Relaxed structures: Pm-3m AuZn(110) on Ia-3 La2O3(110)

6 cells of AuZn(110) on 1 of La2O3(110), with [2-2-1] along [1-1-1]; the film is strained by +4.2% and +4.2% in the plane and −4.0% along its normal. The learned potential PET-MAD placed the film on the substrate, for up to three pairs of terminations. DFT then relaxed up to 6 Å on each side of the interface, with the rest of the substrate held and the rest of the film rigid, and the same atoms of each slab alone.

The interface (36 Au, 40 La, 60 O and 36 Zn atoms), relaxed in r2SCAN+rVV10:
172
Lattice="9.8162 0 0 -3.2721 9.2548 0 0 0 44.8" pbc="T T F"
La 4.711 0.272 6.839
O 0.89 4.561 6.783
O 4.1 2.507 6.851
O 7.115 6.402 6.983
La 4.948 6.988 7.044
La 1.665 2.4 7.071
O 2.652 7.501 7.063
La -1.365 4.477 7.23
O -0.659 2.122 7.32
O 2.568 0.045 7.394
La 1.816 5.771 8.56
O 5.628 8.332 8.726
O 5.627 0.937 8.813
O 4.325 5.663 8.767
La -1.796 7.83 8.85
La 4.753 3.272 8.946
O 7.13 3.611 9.042
O -0.551 5.779 9.043
O 2.262 3.368 9.091
La 8.031 1.32 9.157
O -0.788 9.168 10.641
O 2.236 6.903 10.706
La 4.723 7.082 10.738
La 4.898 0.006 10.944
O -0.532 2.456 10.864
La -1.616 4.638 10.944
O 7.094 6.813 10.994
O 7.343 0.053 11.237
La 1.826 2.185 11.154
O 4.312 2.358 11.154
La -1.45 7.966 12.695
O 7.095 3.458 12.766
O 4.314 5.945 12.781
La 8.367 1.421 12.924
O -0.551 5.642 12.856
La 1.822 6.048 12.924
O 2.231 3.675 12.992
O 0.895 0.901 13.081
O 0.895 8.362 13.066
La 4.722 3.602 13.152
O 4.167 9.246 14.627
La 7.994 4.759 14.699
O -2.488 7.166 14.717
O 4.056 2.019 14.838
La 1.636 2.314 14.927
La 4.908 6.941 14.927
O -0.784 2.609 15.017
O 2.488 6.716 15.138
O 5.649 4.636 15.228
La 1.822 9.123 15.156
La 8.367 1.025 16.703
O 2.377 3.726 16.774
O -0.895 5.52 16.788
O 1.041 0.953 16.863
La 4.722 3.207 16.931
La -1.823 7.834 16.931
O 0.551 8.241 16.999
O 5.993 1.169 17.089
O 5.503 7.937 17.074
La 1.45 5.916 17.16
O 5.76 4.558 18.635
O 8.775 2.271 18.724
La 1.45 2.446 18.706
O 2.721 7.071 18.845
La 4.908 0 18.935
La -1.636 4.627 18.935
O 3.823 2.184 19.024
O -2.231 6.984 19.146
O 0.784 4.697 19.235
La 5.095 6.809 19.163
La 5.105 3.341 20.7
O 6.016 1.013 20.809
O 1.035 1.332 20.828
O 0.546 8.049 20.771
La 8.359 1.456 20.983
O 4.17 5.539 21.048
La 1.828 6.017 20.951
O 5.539 8.338 20.976
La -1.816 8.246 21.145
O 7.487 3.783 21.173
O 3.986 2.476 22.608
La 4.749 0.086 22.681
O 0.95 4.648 22.79
O 7.394 6.697 22.932
La 4.905 6.971 22.899
La 1.649 2.302 23.002
O 2.503 7.211 23.025
O -0.743 2.117 23.256
La -1.387 4.541 23.297
O -0.913 9.246 23.302
O 6.102 1.149 24.183
O 4.339 5.352 24.393
La 4.818 3.145 24.734
La 2.02 5.656 24.773
O 5.637 8.284 24.849
La -1.819 7.882 24.903
O 2.397 3.287 25.075
O 7.173 3.636 25.122
O -0.356 6.033 25.149
La 8.041 1.287 25.155
Zn 4.826 7.383 26.393
Zn 2.215 2.813 26.945
Zn 6.943 4.128 26.99
Zn -0.501 5.703 27.039
Au 2.672 8.597 27.234
Zn 3.478 0.167 27.291
Au 0.947 0.651 27.449
Au 4.415 5.082 27.519
Au -0.473 3.15 27.757
Au 7.009 6.563 27.783
Au 4.884 2.312 27.866
Zn 7.307 1.421 28.331
Au 1.677 4.911 28.388
Au 5.272 8.577 28.823
Au 0.467 7.403 29.112
Zn 3.124 6.945 29.249
Zn -0.96 5.228 29.543
Zn 5.14 0.351 29.625
Zn -1.975 8.297 29.58
Au 2.635 1.475 29.718
Au 6.852 3.511 29.675
Zn -0.245 1.633 29.801
Zn 3.844 3.79 29.752
Au 5.506 6.011 30.104
Zn 5.423 8.163 31.505
Zn 0.032 8.723 31.546
Zn 7.374 1.412 31.62
Zn 1.862 3.144 31.598
Au -0.801 3.555 31.642
Au 3.127 5.478 31.587
Zn 0.587 5.971 31.643
Au 4.712 2.008 31.745
Au -1.997 6.63 31.715
Au 2.739 8.348 31.746
Au 0.883 0.626 31.839
Zn 6.029 4.338 31.938
Zn 5.44 0.632 33.854
Au 2.713 1.403 33.854
Zn -0.013 2.175 33.854
Au 7.076 2.946 33.854
Zn 4.35 3.717 33.854
Au 1.623 4.488 33.854
Zn -1.104 5.26 33.854
Au 5.986 6.031 33.854
Zn 3.259 6.802 33.854
Au 0.532 7.573 33.854
Zn -2.195 8.345 33.854
Au 4.895 9.116 33.854
Au 0.53 0.635 35.942
Au 4.893 2.177 35.942
Au -0.561 3.72 35.942
Au 3.802 5.262 35.942
Au -1.652 6.805 35.942
Au 2.711 8.347 35.942
Zn 7.62 1.398 35.973
Zn 2.167 2.941 35.973
Zn 6.53 4.483 35.973
Zn 1.076 6.026 35.973
Zn 5.439 7.568 35.973
Zn -0.014 9.111 35.973
Au 2.713 1.397 38.041
Au 7.075 2.939 38.041
Au 1.622 4.482 38.041
Au 5.985 6.024 38.041
Au 0.531 7.567 38.041
Au 4.894 9.109 38.041
Zn 5.436 0.63 38.106
Zn -0.017 2.173 38.106
Zn 4.345 3.715 38.106
Zn -1.108 5.258 38.106
Zn 3.255 6.8 38.106
Zn -2.199 8.343 38.106

The strained slab of Pm-3m AuZn(110) alone (36 Au and 36 Zn atoms), relaxed in r2SCAN+rVV10:
72
Lattice="9.8162 0 0 -3.2721 9.2548 0 0 0 25.6" pbc="T T F"
Au -2.496 7.532 7.087
Zn 6.7 5.029 7.642
Zn -0.559 6.052 7.592
Zn 4.794 7.546 7.648
Zn -0.384 8.966 7.562
Au 9.458 0.681 7.724
Zn 6.965 1.505 7.787
Au 4.258 1.902 7.816
Au 4.126 4.973 7.84
Zn 1.611 2.506 7.901
Au 2.323 8.539 7.853
Au -1.016 3.438 8.002
Au 1.332 4.904 8.951
Zn 3.038 6.712 9.615
Au 6.197 3.162 9.692
Zn -2.533 8.168 9.709
Zn 3.424 3.47 9.807
Au 0.225 7.482 9.791
Zn 5.172 0.602 10.045
Au 2.316 0.994 9.969
Zn -0.41 1.915 10.019
Zn -1.461 5.104 9.988
Au 5.777 6.074 10.03
Au 4.559 8.938 10.049
Zn 0.79 5.743 11.798
Zn 7.185 1.419 11.906
Zn 1.788 2.844 11.93
Au 3.406 5.166 11.88
Au 4.495 2.232 11.983
Au -0.805 3.561 12.013
Zn 6.261 4.401 12.04
Au -1.75 6.757 12.047
Au 2.419 8.049 11.97
Au 0.297 0.412 12.058
Zn 5.129 7.431 12.116
Zn -0.143 8.977 12.056
Zn 5.374 0.583 14.12
Au 2.647 1.354 14.12
Zn -0.08 2.125 14.12
Au 7.01 2.896 14.12
Zn 4.283 3.668 14.12
Au 1.556 4.439 14.12
Zn -1.171 5.21 14.12
Au 5.919 5.981 14.12
Zn 3.192 6.753 14.12
Au 0.466 7.524 14.12
Zn -2.261 8.295 14.12
Au 4.828 9.066 14.12
Au 0.463 0.585 16.208
Zn 7.554 1.349 16.24
Au 4.826 2.128 16.208
Zn 2.101 2.891 16.24
Au -0.627 3.67 16.208
Zn 6.463 4.434 16.24
Au 3.735 5.213 16.208
Zn 1.01 5.976 16.24
Au -1.718 6.755 16.208
Zn 5.372 7.519 16.24
Au 2.645 8.298 16.208
Zn -0.081 9.061 16.24
Au 2.646 1.347 18.307
Au 7.009 2.89 18.307
Au 1.556 4.432 18.307
Au 5.918 5.975 18.307
Au 0.465 7.517 18.307
Au 4.827 9.059 18.307
Zn 5.369 0.581 18.372
Zn -0.084 2.123 18.372
Zn 4.279 3.666 18.372
Zn -1.175 5.208 18.372
Zn 3.188 6.751 18.372
Zn -2.265 8.293 18.372

The interface (36 Au, 40 La, 60 O and 36 Zn atoms), relaxed in r2SCAN+rVV10:
172
Lattice="9.8162 0 0 -3.2721 9.2548 0 0 0 44.8" pbc="T T F"
O 5.573 0.933 6.719
La 1.867 5.608 6.669
O 5.866 8.563 6.765
La 4.71 3.201 6.908
O 4.21 5.542 6.851
La -1.835 7.83 6.876
O -0.43 5.976 6.959
La 7.859 1.274 7.071
O 2.182 3.456 7.072
O 6.941 3.511 7.166
O -0.828 9.176 8.384
O 2.235 6.875 8.549
La 4.751 7.072 8.467
O -0.577 2.401 8.694
La -1.573 4.601 8.689
La 1.604 9.248 8.74
O 7.155 6.83 8.79
O 7.274 0.117 9.037
La 1.767 2.192 9.002
O 4.268 2.349 9.021
O 7.106 3.474 10.613
O 4.337 5.976 10.602
La -1.453 7.955 10.58
O -0.543 5.659 10.723
La 8.341 1.429 10.778
La 1.822 6.041 10.779
O 0.886 0.883 10.929
O 2.224 3.686 10.851
O 0.866 8.359 10.914
La 4.739 3.617 10.987
La 7.994 4.759 12.531
O -2.488 7.166 12.549
O 4.167 9.246 12.459
O 4.056 2.019 12.67
La 1.636 2.314 12.759
O -0.784 2.609 12.849
La 4.908 6.941 12.759
O 2.488 6.716 12.97
La 1.822 9.123 12.988
O 5.649 4.636 13.06
La 8.367 1.025 14.535
O 2.377 3.726 14.606
O -0.895 5.52 14.62
O 1.041 0.953 14.695
La 4.722 3.207 14.763
La -1.823 7.834 14.763
O 0.551 8.241 14.831
O 5.993 1.169 14.921
O 5.503 7.937 14.906
La 1.45 5.916 14.992
La 1.45 2.446 16.538
O 5.76 4.558 16.467
O 8.775 2.271 16.556
O 2.721 7.071 16.677
La 4.908 0 16.767
La -1.636 4.627 16.767
O 3.823 2.184 16.857
La 5.095 6.809 16.995
O -2.231 6.984 16.978
O 0.784 4.697 17.067
La 5.095 3.339 18.542
O 1.041 1.318 18.628
O 0.551 8.085 18.613
O 5.993 1.014 18.703
La 8.367 1.421 18.771
La 1.822 6.048 18.771
O 5.503 8.302 18.838
O 7.439 3.735 18.913
O 4.167 5.529 18.928
La -1.823 8.23 18.999
O 0.903 4.608 20.479
La 4.722 0.132 20.558
O 4.061 2.535 20.566
O 7.335 6.646 20.706
La 1.64 2.296 20.806
La 4.917 6.953 20.783
O 2.507 7.243 20.841
O 9.023 2.08 20.974
La -1.421 4.499 20.967
O -0.903 9.248 21.037
La 1.876 5.68 22.561
O 5.665 0.916 22.676
O 4.358 5.615 22.727
O 5.638 8.337 22.716
La 4.754 3.251 22.762
La -1.804 7.854 22.81
O 2.328 3.331 22.938
O 7.14 3.647 22.873
La 8.042 1.299 23.039
O -0.522 5.801 22.95
O 2.561 0.163 24.173
O -0.31 2.617 24.307
O 2.369 7.148 24.294
La -1.51 4.581 24.631
La 4.693 7.136 24.59
La 1.634 9.253 24.739
O 7.089 6.684 24.803
La 1.865 2.16 24.929
O 4.308 2.4 24.941
O 7.374 0.2 25.151
Zn -2.157 7.232 26.525
Zn 4.959 2.962 26.606
Zn 7.661 0.978 26.891
Au 5.094 5.314 27.399
Au 1.3 0.226 27.645
Zn 7.213 3.67 27.608
Au -0.15 2.658 27.71
Au -0.608 5.516 27.656
Au 2.826 7.253 27.726
Zn 0.251 7.975 27.68
Zn 1.95 4.802 27.944
Au 5.201 0.752 28.071
Au 2.769 2.469 28.217
Au 5.576 7.946 28.24
Zn 4.896 3.094 29.49
Zn -1.862 7.345 29.499
Zn -0.141 0.824 29.7
Zn 4.059 5.959 29.707
Zn 3.57 8.797 29.729
Au 7.355 2.12 29.791
Au 3.113 0.163 29.914
Zn -0.528 4.156 29.891
Au 6.706 5.09 29.863
Au 1.034 6.452 29.877
Zn 2.667 2.099 31.641
Au 5.226 1.212 31.714
Au 4.212 4.282 31.748
Au 0.054 2.538 31.797
Zn 1.543 4.808 31.787
Zn 5.951 6.633 31.827
Au 3.25 7.281 31.823
Au -2.256 8.877 31.787
Zn 8.029 0.384 31.882
Au -1.109 5.921 31.858
Zn 0.626 8.083 31.926
Zn 6.943 3.456 31.96
Au 3.544 0.483 33.951
Zn 0.818 1.254 33.951
Au 7.907 2.025 33.951
Zn 5.18 2.796 33.951
Au 2.454 3.567 33.951
Zn -0.273 4.339 33.951
Au 6.816 5.11 33.951
Zn 4.09 5.881 33.951
Au 1.363 6.652 33.951
Zn -1.364 7.424 33.951
Au 5.726 8.195 33.951
Zn 2.999 8.966 33.951
Au 5.724 1.256 36.039
Au 0.27 2.799 36.039
Au 4.633 4.341 36.039
Au -0.821 5.884 36.039
Au 3.542 7.426 36.039
Au -1.911 8.969 36.039
Zn 8.451 0.478 36.071
Zn 2.998 2.02 36.071
Zn 7.361 3.562 36.071
Zn 1.907 5.105 36.071
Zn 6.27 6.647 36.071
Zn 0.816 8.19 36.071
Au 3.544 0.476 38.138
Au 7.906 2.018 38.138
Au 2.453 3.561 38.138
Au 6.816 5.103 38.138
Au 1.362 6.646 38.138
Au 5.725 8.188 38.138
Zn 0.813 1.252 38.203
Zn 5.176 2.794 38.203
Zn -0.277 4.337 38.203
Zn 4.085 5.879 38.203
Zn -1.368 7.422 38.203
Zn 2.995 8.964 38.203
